Relaxed surfaces of LuTaO4 (C2/c)

Miller indices refer to the conventional cell with roughly a = 6.9 Å, b = 10.8 Å, c = 5.0 Å, beta = 131.2°. A slab's termination, or an adsorbate's site, needn't be the most stable one. Unless it was free, the lattice is the bulk crystal's, which may come from another functional.

A (010) slab (4 Lu, 16 O and 4 Ta atoms), relaxed in RPBE:
24
Lattice="5.1034 0 0 -0.4746 5.3098 0 0 0 25.4309" pbc="T T F"
O 4.796 1.188 7.552
O 2.385 4.122 7.552
Ta 3.828 0 8.582
Lu 1.039 2.655 8.588
O 2.459 1.151 9.384
O 4.722 4.159 9.384
O 0.027 1.414 10.344
O 2.05 3.896 10.344
Ta 1.276 0 10.963
Lu 3.59 2.655 11.462
O 2.492 0.828 12.147
O 4.688 4.481 12.147
O 4.926 1.827 13.284
O 2.255 3.483 13.284
Lu 3.828 0 13.968
Ta 1.039 2.655 14.468
O 2.287 1.241 15.087
O -0.21 4.069 15.087
O 4.959 1.504 16.047
O 2.221 3.805 16.047
Lu 1.276 0 16.843
Ta 3.59 2.655 16.849
O 2.622 1.467 17.879
O 4.559 3.843 17.879

A (010) slab with H added as an adsorbate (1 H, 4 Lu, 16 O and 4 Ta atoms, net moment 1 μB), relaxed in RPBE with the first 16 atoms held:
25
Lattice="5.1034 0 0 -0.4746 5.3098 0 0 0 25.4309" pbc="T T F"
O 4.796 1.188 6.302
O 2.385 4.122 6.302
Ta 3.828 0 7.332
Lu 1.039 2.655 7.338
O 2.459 1.151 8.134
O 4.722 4.159 8.134
O 0.027 1.414 9.094
O 2.05 3.896 9.094
Ta 1.276 0 9.713
Lu 3.59 2.655 10.212
O 2.492 0.828 10.897
O 4.688 4.481 10.897
O 4.926 1.827 12.034
O 2.255 3.483 12.034
Lu 3.828 0 12.718
Ta 1.039 2.655 13.218
O 2.223 1.174 13.78
O -0.355 3.987 13.914
O 4.894 1.435 14.739
O 2.04 3.677 14.877
Lu 1.263 0.047 15.524
Ta 3.76 2.859 15.509
O 2.607 1.466 16.691
O 4.475 4.099 16.679
H 3.131 1.096 17.42
